Relaxed point defects in AgCuGa2O4 (P-6m2)

Each is one defect in a periodic cell, named by the atoms that it adds and removes. Nearby atoms may have rearranged, and its site needn't be the most stable one. Unless it was free, the lattice is the bulk crystal's, which may come from another functional.

One interstitial Co atom (Ag12CoCu12Ga24O48, charge +3, atomic moments summing to 4.1 μB), loosely relaxed in r2SCAN:
97
Lattice="8.9266 5.1538 0 0 10.3076 0 0 0 11.9235" pbc="T T T"
O 1.463 2.594 2.081
O 4.437 2.565 2.085
O 5.947 5.133 2.08
O 2.972 5.155 2.098
O 8.925 5.156 2.11
O 1.504 7.744 2.087
O 4.482 7.719 2.086
O 7.454 7.745 2.081
O 2.971 10.285 2.086
O 5.947 10.311 2.098
O 8.923 10.336 2.084
O 7.413 12.897 2.08
Ga 1.523 0.887 2.988
Ga 5.917 3.42 3.042
Ga 7.395 6.037 2.991
Ga 3.008 8.571 3.043
Ga 8.922 8.63 3.042
Ga 8.919 13.699 2.99
Ga 2.969 3.44 3.083
Ga 1.49 6.014 3.081
Ga 4.461 6.006 3.08
Ga 5.954 8.595 3.08
Ga 4.462 11.163 3.082
Ga 7.431 11.171 3.082
O 2.955 1.707 4.094
O 1.477 4.291 4.111
O 4.471 4.288 4.109
O 7.458 4.314 4.15
O -0.001 6.892 4.095
O 2.978 6.879 4.109
O 5.963 6.866 4.095
O 4.456 9.443 4.11
O 7.446 9.448 4.11
O 5.949 12.037 4.11
O 8.915 6.853 4.152
O 1.468 9.455 4.16
Co 0.014 10.312 5.246
Cu 0.002 6.9 5.94
Cu 5.973 6.859 5.939
Cu 2.949 12.007 5.94
Cu 7.051 4.077 6.001
Cu 1.485 4.319 5.952
Cu 4.443 4.271 5.951
Cu 3.005 6.852 5.952
Cu 8.906 7.338 6.007
Cu 1.904 9.195 6.014
Cu 4.491 9.434 5.952
Cu 7.443 9.482 5.951
Cu 5.927 12.019 5.951
O 1.485 4.298 7.784
O 4.461 4.287 7.783
O 0.003 6.874 7.776
O 2.985 6.867 7.785
O 5.955 6.869 7.774
O 8.925 6.906 7.794
O 1.524 9.424 7.795
O 4.47 9.44 7.785
O 7.443 9.455 7.784
O 2.972 12.019 7.776
O 5.946 12.025 7.783
O 7.41 14.583 7.793
Ga 2.974 3.433 8.811
Ga 1.491 6.013 8.815
Ga 4.467 6.004 8.814
Ga 7.435 6.014 8.804
Ga 0.003 8.583 8.803
Ga 5.958 8.588 8.814
Ga 1.493 11.165 8.8
Ga 4.463 11.162 8.813
Ga 7.438 11.168 8.813
Ga 5.943 3.431 8.851
Ga 2.986 8.581 8.855
Ga 8.925 8.598 8.852
O 1.493 2.573 9.801
O 0.001 5.16 9.804
O 2.976 5.15 9.802
O 5.95 5.157 9.806
O 1.486 7.722 9.807
O 4.473 7.723 9.803
O 7.433 7.727 9.806
O 0 10.307 9.771
O 2.98 10.311 9.805
O 5.952 10.307 9.802
O 4.458 12.878 9.804
O 7.444 12.88 9.802
Ag -0.001 0.001 11.882
Ag 1.485 2.583 11.892
Ag 4.452 2.572 11.9
Ag 2.975 5.153 11.904
Ag 5.946 5.15 11.893
Ag 1.494 7.728 11.897
Ag 4.474 7.724 11.9
Ag 7.438 7.738 11.894
Ag 2.98 10.303 11.896
Ag 5.95 10.309 11.904
Ag 8.925 10.319 11.9
Ag 7.433 12.884 11.892

One interstitial Co atom (Ag12CoCu12Ga24O48, charge +1, atomic moments summing to 2 μB), loosely relaxed in r2SCAN:
97
Lattice="8.9266 5.1538 0 0 10.3076 0 0 0 11.9235" pbc="T T T"
O 5.904 5.102 2.015
O 7.458 7.793 2.015
O 0.075 10.261 2.022
O 1.502 2.562 2.079
O 0.018 5.144 2.081
O 2.99 5.142 2.079
O 1.504 7.718 2.081
O 4.484 7.716 2.078
O 2.992 10.295 2.081
O 5.967 10.297 2.08
O 4.478 12.87 2.08
O 7.456 12.875 2.079
Ga 7.447 6.005 2.489
Ga 3 3.428 3.086
Ga 0.047 3.454 3.096
Ga 1.505 6.002 3.079
Ga 4.443 6.01 3.096
Ga 0.026 8.538 3.1
Ga 2.984 8.582 3.083
Ga 5.942 8.604 3.096
Ga 7.456 11.146 3.086
Ga 1.543 11.165 3.1
Ga 4.48 11.153 3.079
Ga 5.957 13.689 3.095
O 1.534 4.302 4.1
O 4.507 4.295 4.087
O 0.021 6.827 4.101
O 2.969 6.874 4.098
O 5.847 6.929 4.141
O 4.456 9.45 4.098
O 7.458 9.407 4.088
O 1.479 9.451 4.09
O 3.023 12.026 4.101
O 5.966 11.978 4.1
O 0.161 1.794 4.155
O 7.451 14.422 4.155
Co 7.486 5.983 4.746
Cu 4.489 4.284 5.944
Cu 1.496 9.441 5.945
Cu 7.459 9.428 5.945
Cu 0.338 1.911 6.009
Cu 1.528 4.307 5.952
Cu 0.018 6.829 5.953
Cu 2.965 6.874 5.95
Cu 5.665 7.034 5.996
Cu 4.453 9.451 5.95
Cu 3.02 12.028 5.953
Cu 5.958 11.981 5.952
Cu 7.437 14.209 6.009
O 0.043 1.727 7.811
O 1.506 4.291 7.8
O 4.473 4.283 7.792
O 0.014 6.855 7.8
O 2.98 6.865 7.799
O 5.933 6.879 7.805
O 1.501 9.439 7.793
O 4.47 9.445 7.798
O 7.452 9.442 7.792
O 2.995 12.018 7.8
O 5.961 12.008 7.8
O 7.45 14.557 7.81
Ga 7.45 6.003 8.746
Ga 0.018 3.434 8.813
Ga 2.991 3.429 8.809
Ga 1.5 6.003 8.813
Ga 4.465 6.005 8.809
Ga 0.015 8.572 8.812
Ga 2.984 8.582 8.807
Ga 5.956 8.588 8.81
Ga 1.509 11.159 8.812
Ga 4.475 11.156 8.813
Ga 7.451 11.153 8.809
Ga 5.959 13.726 8.813
O 1.509 2.573 9.82
O 0.012 5.142 9.816
O 2.989 5.146 9.814
O 5.97 5.15 9.773
O 1.497 7.723 9.814
O 4.466 7.726 9.816
O 7.449 7.712 9.773
O 0.002 10.304 9.775
O 2.985 10.299 9.815
O 5.962 10.296 9.814
O 4.477 12.876 9.815
O 7.45 12.864 9.82
Ag 5.926 5.12 11.831
Ag 7.453 7.766 11.831
Ag 0.053 10.275 11.836
Ag 1.509 2.57 11.907
Ag 2.982 5.144 11.906
Ag 0.018 5.15 11.907
Ag 1.506 7.714 11.907
Ag 4.471 7.724 11.905
Ag 2.997 10.296 11.907
Ag 5.961 10.304 11.906
Ag 4.474 12.867 11.907
Ag 7.453 12.866 11.907

One interstitial Co atom (Ag12CoCu12Ga24O48, charge +2, atomic moments summing to 3 μB), loosely relaxed in r2SCAN:
97
Lattice="8.9266 5.1538 0 0 10.3076 0 0 0 11.9235" pbc="T T T"
O 5.914 5.111 2.043
O 7.456 7.786 2.039
O 1.486 2.558 2.102
O 2.982 5.14 2.088
O 0.013 5.153 2.09
O 1.511 7.72 2.093
O 4.496 7.71 2.102
O 0.052 10.277 2.059
O 2.993 10.294 2.093
O 5.965 10.311 2.087
O 4.469 12.873 2.092
O 7.454 12.893 2.101
Ga 7.436 6.016 2.533
Ga 2.992 3.429 3.094
Ga 0.039 3.466 3.094
Ga 1.503 6.003 3.088
Ga 4.433 6.002 3.093
Ga 0.036 8.542 3.098
Ga 2.989 8.583 3.094
Ga 5.945 8.623 3.091
Ga 1.544 11.159 3.102
Ga 4.477 11.157 3.089
Ga 7.453 11.155 3.093
Ga 5.945 13.692 3.094
O 1.521 4.297 4.117
O 4.503 4.299 4.102
O 0.017 6.842 4.115
O 2.983 6.872 4.113
O 5.927 6.894 4.133
O 4.466 9.444 4.113
O 7.454 9.414 4.101
O 1.477 9.453 4.106
O 3.008 12.027 4.116
O 5.965 11.996 4.115
O 0.101 1.768 4.159
O 7.452 14.481 4.165
Co 7.49 5.966 4.914
Cu 0.347 1.948 6.003
Cu 1.523 4.307 5.963
Cu 4.489 4.282 5.956
Cu 0.02 6.83 5.962
Cu 2.976 6.881 5.961
Cu 5.654 7.059 5.995
Cu 1.507 9.433 5.957
Cu 4.451 9.444 5.961
Cu 7.462 9.433 5.955
Cu 3.017 12.03 5.963
Cu 5.956 11.988 5.963
Cu 7.434 14.164 6.016
O 0.043 1.728 7.798
O 1.504 4.286 7.802
O 4.476 4.284 7.797
O 0.016 6.857 7.803
O 2.983 6.865 7.801
O 5.936 6.881 7.797
O 1.504 9.439 7.798
O 4.471 9.446 7.802
O 7.455 9.442 7.797
O 2.993 12.019 7.802
O 5.964 12.014 7.802
O 7.453 14.557 7.804
Ga 0.016 3.434 8.829
Ga 2.993 3.428 8.82
Ga 1.503 6.004 8.824
Ga 4.466 6.006 8.819
Ga 7.45 6.005 8.755
Ga 0.02 8.573 8.823
Ga 2.988 8.582 8.818
Ga 5.957 8.591 8.819
Ga 1.51 11.157 8.822
Ga 4.478 11.158 8.823
Ga 7.453 11.156 8.819
Ga 5.96 13.728 8.828
O 1.506 2.571 9.825
O 0.014 5.143 9.821
O 2.99 5.144 9.819
O 5.972 5.154 9.777
O 1.501 7.723 9.821
O 4.473 7.725 9.824
O 7.447 7.711 9.776
O 0.001 10.307 9.779
O 2.988 10.3 9.82
O 5.966 10.3 9.819
O 4.478 12.877 9.822
O 7.454 12.87 9.826
Ag 5.931 5.127 11.842
Ag 7.451 7.762 11.841
Ag 1.504 2.57 11.917
Ag 2.979 5.144 11.91
Ag 0.015 5.155 11.913
Ag 1.51 7.716 11.913
Ag 4.474 7.724 11.916
Ag 0.045 10.282 11.851
Ag 2.998 10.296 11.913
Ag 5.96 10.309 11.91
Ag 4.47 12.87 11.913
Ag 7.453 12.873 11.917
